Relaxed surfaces of TaS2 (P63/mmc)

Miller indices refer to the conventional cell with roughly a = 3.3 Å, c = 23.4 Å. A slab's termination, or an adsorbate's site, needn't be the most stable one. Unless it was free, the lattice is the bulk crystal's, which may come from another functional.

A (0001) slab with CO added as an adsorbate (1 C, 1 O, 64 S and 32 Ta atoms), relaxed in RPBE with the first 72 atoms held:
98
Lattice="6.6863 0 0 0 11.5896 0 0 0 35.9853" pbc="T T F"
S 1.672 0.966 4.36
S 5.015 0.966 4.36
S 0 3.864 4.36
S 3.343 3.864 4.36
S 1.672 6.761 4.36
S 5.015 6.761 4.36
S 0 9.659 4.36
S 3.343 9.659 4.36
Ta 0 0.001 5.92
Ta 3.343 0.001 5.92
Ta 1.672 2.898 5.92
Ta 5.015 2.898 5.92
Ta 0 5.796 5.92
Ta 3.343 5.796 5.92
Ta 1.672 8.693 5.92
Ta 5.015 8.693 5.92
S 0 1.933 7.478
S 3.343 1.933 7.478
S 1.672 4.83 7.478
S 5.015 4.83 7.478
S 0 7.728 7.478
S 3.343 7.728 7.478
S 1.672 10.625 7.478
S 5.015 10.625 7.478
S 1.672 0.976 12.192
S 5.015 0.976 12.192
S 0 3.86 12.166
S 3.343 3.86 12.166
S 1.672 6.77 12.192
S 5.015 6.77 12.192
S 0 9.655 12.166
S 3.343 9.655 12.166
Ta 1.672 2.927 13.736
Ta 5.015 2.927 13.736
Ta 0 5.773 13.736
Ta 3.343 5.773 13.736
Ta 1.672 8.722 13.736
Ta 5.015 8.722 13.736
Ta 0 11.568 13.736
Ta 3.343 11.568 13.736
S 1.672 0.976 15.28
S 5.015 0.976 15.28
S 0 3.86 15.305
S 3.343 3.86 15.305
S 1.672 6.77 15.28
S 5.015 6.77 15.28
S 0 9.655 15.305
S 3.343 9.655 15.305
S 0 1.931 18.18
S 3.343 1.931 18.18
S 1.672 4.83 18.181
S 5.015 4.83 18.181
S 0 7.726 18.18
S 3.343 7.726 18.18
S 1.672 10.625 18.181
S 5.015 10.625 18.181
Ta 0 0.001 19.726
Ta 3.343 0.001 19.726
Ta 1.672 2.897 19.725
Ta 5.015 2.897 19.725
Ta 0 5.795 19.726
Ta 3.343 5.795 19.726
Ta 1.672 8.692 19.725
Ta 5.015 8.692 19.725
S 1.672 0.966 21.272
S 5.015 0.966 21.272
S 0 3.862 21.271
S 3.343 3.862 21.271
S 1.672 6.761 21.272
S 5.015 6.761 21.272
S 0 9.657 21.271
S 3.343 9.657 21.271
S 0.034 1.945 26.071
S 3.375 1.942 26.058
S 1.702 4.84 26.06
S 5.05 4.842 26.067
S 0.031 7.736 26.059
S 3.377 7.74 26.071
S 1.707 10.637 26.067
S 5.045 10.635 26.06
Ta 0.027 0.008 27.638
Ta 3.382 0.02 27.638
Ta 1.715 2.916 27.638
Ta 5.037 2.909 27.638
Ta 0.039 5.812 27.638
Ta 3.37 5.8 27.638
Ta 1.694 8.705 27.638
Ta 5.058 8.712 27.638
S 0.034 1.945 29.203
S 3.375 1.941 29.215
S 1.702 4.84 29.214
S 5.05 4.842 29.207
S 0.031 7.736 29.214
S 3.378 7.74 29.202
S 1.707 10.637 29.206
S 5.045 10.635 29.213
O 0.338 4.171 33.425
C 6.174 3.433 33.598

A (0001) slab (64 S and 32 Ta atoms), relaxed in RPBE with the first 72 atoms held:
96
Lattice="6.6863 0 0 0 11.5896 0 0 0 35.9853" pbc="T T F"
S 0 1.925 6.189
S 3.343 1.925 6.189
S 1.672 4.831 6.172
S 5.015 4.831 6.172
S 0 7.719 6.189
S 3.343 7.719 6.189
S 1.672 10.626 6.172
S 5.015 10.626 6.172
Ta 1.672 2.913 7.751
Ta 5.015 2.913 7.751
Ta 0 5.774 7.753
Ta 3.343 5.774 7.753
Ta 1.672 8.708 7.751
Ta 5.015 8.708 7.751
Ta 0 11.569 7.753
Ta 3.343 11.569 7.753
S 0 1.922 9.313
S 3.343 1.922 9.313
S 1.672 4.832 9.339
S 5.015 4.832 9.339
S 0 7.717 9.313
S 3.343 7.717 9.313
S 1.672 10.627 9.339
S 5.015 10.627 9.339
S 1.672 0.966 12.214
S 5.015 0.966 12.214
S 0 3.862 12.215
S 3.343 3.862 12.215
S 1.672 6.761 12.214
S 5.015 6.761 12.214
S 0 9.657 12.215
S 3.343 9.657 12.215
Ta 0 0.001 13.759
Ta 3.343 0.001 13.759
Ta 1.672 2.897 13.76
Ta 5.015 2.897 13.76
Ta 0 5.795 13.759
Ta 3.343 5.795 13.759
Ta 1.672 8.692 13.76
Ta 5.015 8.692 13.76
S 0 1.931 15.305
S 3.343 1.931 15.305
S 1.672 4.83 15.304
S 5.015 4.83 15.304
S 0 7.726 15.305
S 3.343 7.726 15.305
S 1.672 10.625 15.304
S 5.015 10.625 15.304
S 1.672 0.976 18.205
S 5.015 0.976 18.205
S 0 3.86 18.18
S 3.343 3.86 18.18
S 1.672 6.77 18.205
S 5.015 6.77 18.205
S 0 9.655 18.18
S 3.343 9.655 18.18
Ta 1.672 2.927 19.75
Ta 5.015 2.927 19.75
Ta 0 5.773 19.75
Ta 3.343 5.773 19.75
Ta 1.672 8.722 19.75
Ta 5.015 8.722 19.75
Ta 0 11.568 19.75
Ta 3.343 11.568 19.75
S 1.672 0.976 21.294
S 5.015 0.976 21.294
S 0 3.86 21.319
S 3.343 3.86 21.319
S 1.672 6.77 21.294
S 5.015 6.77 21.294
S 0 9.655 21.319
S 3.343 9.655 21.319
S 0 1.912 25.894
S 3.343 1.912 25.894
S 1.672 10.654 25.903
S 5.015 10.655 25.904
S 1.672 4.808 25.995
S 5.015 4.808 25.995
S 0 7.756 26.006
S 3.343 7.756 26.006
Ta 1.672 2.731 27.502
Ta 5.015 2.731 27.502
Ta 0 5.812 27.506
Ta 3.343 5.812 27.506
Ta 1.672 8.86 27.516
Ta 5.015 8.86 27.516
Ta 0 11.581 27.508
Ta 3.343 11.581 27.508
S 0 3.844 29.002
S 3.343 3.844 29.002
S 1.672 6.79 29.034
S 5.015 6.79 29.035
S 1.672 0.936 29.111
S 5.015 0.936 29.11
S 0 9.676 29.13
S 3.343 9.676 29.13
